Relaxed structures: Cmcm NiB(111) on Pmc21 AlGaN2(110) [wurtzite (10-10)]

2 cells of NiB(111) on 1 of AlGaN2(110), with [11-2] along [001]; the film is strained by +4.7% and −3.2% in the plane and −0.7% along its normal. The learned potential PET-MAD placed the film on the substrate, for up to three pairs of terminations. DFT then relaxed up to 6 Å on each side of the interface, with the rest of the substrate held and the rest of the film rigid, and the same atoms of each slab alone.

The interface (14 Al, 24 B, 14 Ga, 28 N and 24 Ni atoms), relaxed in r2SCAN+rVV10:
104
Lattice="5.0877 0 0 0 6.2776 0 0 0 43.2" pbc="T T F"
N 0.664 0.733 6.817
N 0.598 3.94 6.815
Al 2.41 0.768 7.039
Ga 2.391 3.917 7.039
Ga 0.029 2.321 7.591
Al 0.021 5.492 7.598
N 3.219 5.51 7.63
N 3.162 2.312 7.691
N 0.655 2.307 9.512
Al 2.534 2.336 9.532
N 0.578 5.511 9.471
Ga 2.524 5.49 9.531
Al 0.013 0.778 10.383
N 3.203 0.804 10.373
Ga 0.016 3.901 10.385
N 3.137 3.882 10.409
N 0.58 0.807 12.188
Ga 2.542 0.782 12.202
N 0.655 3.876 12.228
Al 2.544 3.909 12.209
Al 0 2.348 13.111
N 3.199 2.38 13.093
N 3.124 5.449 13.133
Ga 5.086 5.475 13.118
N 0.58 2.379 14.908
Ga 2.542 2.354 14.922
N 0.655 5.448 14.948
Al 2.544 5.481 14.929
Ga 5.086 0.769 15.838
Al 0 3.92 15.831
N 3.199 3.952 15.812
N 3.124 0.744 15.853
Al 2.544 0.775 17.649
Ga 2.542 3.926 17.642
N 0.58 3.951 17.627
N 0.655 0.743 17.668
N 3.199 5.524 18.532
N 3.124 2.316 18.573
Ga 5.086 2.341 18.558
Al 0 5.492 18.551
N 0.583 5.517 20.349
N 0.652 2.323 20.384
Al 2.543 2.357 20.366
Ga 2.541 5.487 20.364
N 3.198 0.817 21.218
Al 5.083 0.788 21.255
N 3.124 3.888 21.316
Ga 5.082 3.915 21.285
N 0.591 0.832 23.048
Ga 2.531 0.845 23.031
N 0.661 3.886 23.113
Al 2.546 3.885 23.139
N 3.159 5.508 23.917
N 3.2 2.352 23.973
Al 5.062 2.354 24.009
Ga 0.076 5.516 24.008
B 3.108 5.75 25.351
Ni 2.671 1.794 25.882
B 0.941 2.989 26.035
Ni 0.061 4.89 26.252
Ni 0.107 1.139 26.432
B 1.793 6.145 26.406
B 4.318 3.004 26.51
Ni 2.553 4.196 26.61
B 1.73 1.096 27.726
B 4.223 4.228 27.907
Ni 3.445 6.137 28.037
Ni 0.866 3.012 28.093
Ni 3.373 2.347 28.369
B 0.036 1.134 28.541
Ni 0.859 5.523 28.481
B 2.563 4.264 28.642
B 4.983 2.363 29.847
B 2.473 5.546 29.865
Ni 1.664 1.163 29.959
Ni 4.205 4.298 30.014
Ni 4.128 0.516 30.413
Ni 1.584 3.654 30.413
B 3.315 2.421 30.563
B 0.771 5.56 30.563
B 0.669 0.502 31.832
B 3.213 3.641 31.832
Ni 4.946 2.409 31.982
Ni 2.402 5.548 31.982
Ni 2.326 1.768 32.411
Ni 4.87 4.907 32.411
B 4.065 0.547 32.531
B 1.522 3.686 32.531
B 3.959 1.79 33.812
B 1.415 4.928 33.812
Ni 0.582 0.54 33.917
Ni 3.125 3.679 33.917
Ni 0.564 3.045 34.307
Ni 3.107 6.184 34.307
B 2.29 1.837 34.559
B 4.834 4.976 34.559
Ni 3.92 1.824 35.928
Ni 1.376 4.963 35.928
B 2.172 3.061 35.99
B 4.716 6.2 35.99
Ni 1.348 1.171 36.221
Ni 3.892 4.31 36.221
B 0.447 3.072 36.409
B 2.991 6.211 36.409

The strained slab of Cmcm NiB(111) alone (24 B and 24 Ni atoms), relaxed in r2SCAN+rVV10:
48
Lattice="5.0877 0 0 0 6.2776 0 0 0 24" pbc="T T F"
B 0.964 2.969 6.769
B 3.508 6.108 6.769
Ni 2.623 1.733 6.968
Ni 0.079 4.872 6.968
Ni 0.03 1.092 7.249
B 4.323 2.988 7.189
Ni 2.574 4.231 7.249
B 1.779 6.126 7.189
B 1.66 1.074 8.608
B 4.204 4.212 8.608
Ni 0.866 3.01 8.873
Ni 3.41 6.149 8.873
Ni 3.362 2.374 9.272
Ni 0.818 5.513 9.272
B 5.086 1.138 9.378
B 2.542 4.277 9.377
B 4.982 2.378 10.662
B 2.438 5.517 10.662
Ni 1.64 1.157 10.775
Ni 4.184 4.296 10.775
Ni 4.106 0.51 11.216
Ni 1.562 3.649 11.216
B 3.293 2.416 11.366
B 0.749 5.555 11.366
B 0.648 0.497 12.635
B 3.192 3.635 12.635
Ni 4.925 2.404 12.784
Ni 2.381 5.543 12.784
Ni 2.304 1.763 13.214
Ni 4.848 4.902 13.214
B 4.044 0.542 13.334
B 1.5 3.681 13.334
B 3.937 1.784 14.615
B 1.394 4.923 14.615
Ni 0.56 0.535 14.72
Ni 3.104 3.674 14.72
Ni 0.542 3.039 15.109
Ni 3.086 6.178 15.109
B 2.268 1.831 15.362
B 4.812 4.97 15.362
Ni 3.898 1.819 16.731
Ni 1.355 4.958 16.731
B 2.15 3.056 16.792
B 4.694 6.194 16.792
Ni 1.326 1.166 17.024
Ni 3.87 4.305 17.024
B 0.425 3.067 17.211
B 2.969 6.206 17.211
